Relaxed surfaces of V6O13 (C2/m)

Miller indices refer to the conventional cell with roughly a = 11.9 Å, b = 3.7 Å, c = 10.1 Å, beta = 100.9°. A slab's termination, or an adsorbate's site, needn't be the most stable one. Unless it was free, the lattice is the bulk crystal's, which may come from another functional.

A (001) slab with V2O3 beyond the crystal's formula (16 O and 8 V atoms, net moment 8 μB), relaxed in r2SCAN+rVV10:
24
Lattice="3.65 0 0 -1.825 5.9217 0 0 0 24.4955" pbc="T T F"
O 1.825 5.919 6.931
O 1.825 2.181 7.081
O 0 3.747 7.074
V 1.825 4.205 7.449
V 0 1.734 7.458
O 0 1.626 9.137
O 1.825 4.308 9.087
V 0 1.788 10.97
O 0 3.8 10.969
V 1.825 4.166 11.016
O 1.825 2.103 11.325
O 0 0.002 11.453
O 1.825 4.038 13.043
O 0 1.937 13.171
O 1.825 0.24 13.527
V 1.825 2.252 13.526
V 1.825 5.795 13.479
O 1.825 2.414 15.358
O 1.825 5.653 15.408
V 1.825 2.306 17.037
V 1.825 5.757 17.047
O 1.825 0.292 17.421
O 0 1.859 17.415
O 1.825 4.043 17.564

A (001) slab with V8O12 beyond the crystal's formula (38 O and 20 V atoms, net moment 24 μB), relaxed in r2SCAN+rVV10:
58
Lattice="3.65 0 0 0 11.8435 0 0 0 27.201" pbc="T T F"
O 0 5.475 6.771
O 1.825 11.397 6.771
O 0 1.991 6.974
O 1.825 7.912 6.974
V 0 0.076 7.332
V 1.825 5.998 7.332
V 0 3.612 7.452
V 1.825 9.534 7.452
O 1.825 4.026 7.716
O 0 9.948 7.716
O 0 0.071 9.218
O 1.825 5.993 9.218
O 0 3.691 9.409
O 1.825 9.613 9.409
O 1.825 2.128 9.68
O 0 8.05 9.68
V 1.825 4.082 9.897
V 0 10.004 9.897
V 0 1.74 10.068
V 1.825 7.662 10.068
O 1.825 4.245 11.54
O 0 10.167 11.54
O 0 1.659 11.686
O 1.825 7.58 11.686
O 0 3.781 13.536
V 1.825 4.181 13.512
O 1.825 9.703 13.536
V 0 10.102 13.512
O 0 -0.001 13.601
O 1.825 5.921 13.601
V 0 1.741 13.689
O 1.825 2.139 13.666
V 1.825 7.662 13.689
O 0 8.061 13.666
O 1.825 4.262 15.516
O 0 10.184 15.516
O 0 1.676 15.662
O 1.825 7.598 15.662
V 1.825 4.182 17.134
V 0 10.104 17.134
V 0 1.84 17.304
V 1.825 7.762 17.304
O 0 3.794 17.522
O 1.825 9.716 17.522
O 1.825 2.232 17.792
O 0 8.153 17.792
O 1.825 5.852 17.981
O 0 11.774 17.981
O 0 1.895 19.484
O 1.825 7.817 19.484
V 1.825 2.31 19.749
V 0 8.232 19.749
V 1.825 5.845 19.867
V 0 11.767 19.867
O 1.825 3.931 20.229
O 0 9.853 20.229
O 1.825 0.447 20.428
O 0 6.369 20.428

A (001) slab with V4O10 beyond the crystal's formula (23 O and 10 V atoms, net moment 4 μB), relaxed in r2SCAN+rVV10:
33
Lattice="3.65 0 0 -1.825 5.9217 0 0 0 30.5" pbc="T T F"
O 0 0.332 7.235
O 0 3.484 7.284
V 0 0.171 8.783
V 0 3.653 8.83
O 0 5.636 9.072
O 1.825 4.043 9.246
O 0 1.878 9.397
O 0 0.008 11.238
O 0 3.77 11.251
O 1.825 2.16 11.403
V 0 1.721 11.637
V 1.825 4.126 11.668
O 0 1.727 13.294
O 1.825 4.193 13.299
V 0 1.745 15.216
O 0 3.794 15.25
O 0 0 15.25
O 1.825 2.128 15.25
V 1.825 4.176 15.284
O 0 1.729 17.201
O 1.825 4.195 17.206
V 0 1.796 18.832
V 1.825 4.201 18.863
O 0 3.762 19.097
O 1.825 2.152 19.249
O 1.825 5.914 19.262
O 1.825 4.043 21.103
O 0 1.878 21.254
O 1.825 0.286 21.428
V 1.825 2.269 21.67
V 1.825 5.75 21.717
O 1.825 2.438 23.216
O 1.825 5.589 23.265

A (001) slab (26 O and 12 V atoms, net moment 8 μB), relaxed in r2SCAN+rVV10:
38
Lattice="3.65 0 0 -1.825 5.9217 0 0 0 32.5693" pbc="T T F"
O 0 0.003 7.266
O 1.825 2.177 7.301
O 0 3.751 7.299
V 0 1.749 7.723
V 1.825 4.178 7.724
O 0 1.741 9.351
O 1.825 4.187 9.351
O 0 0.003 11.316
V 0 1.754 11.336
O 1.825 2.131 11.331
O 0 3.795 11.321
V 1.825 4.185 11.344
O 0 1.718 13.291
O 1.825 4.213 13.272
V 0 1.807 14.931
V 1.825 4.2 14.924
O 0 3.767 15.155
O 1.825 2.178 15.359
O 1.825 5.902 15.375
O 0 1.862 17.211
O 1.825 4.06 17.194
O 1.825 0.272 17.414
V 1.825 2.233 17.638
V 1.825 5.762 17.646
O 1.825 2.322 19.279
O 1.825 5.748 19.297
O 1.825 0.245 21.249
O 0 1.909 21.239
V 1.825 2.286 21.233
V 1.825 5.777 21.226
O 1.825 4.037 21.254
O 1.825 2.299 23.219
O 1.825 5.774 23.219
V 1.825 2.291 24.847
V 1.825 5.783 24.845
O 1.825 0.289 25.27
O 0 1.863 25.269
O 1.825 4.036 25.304
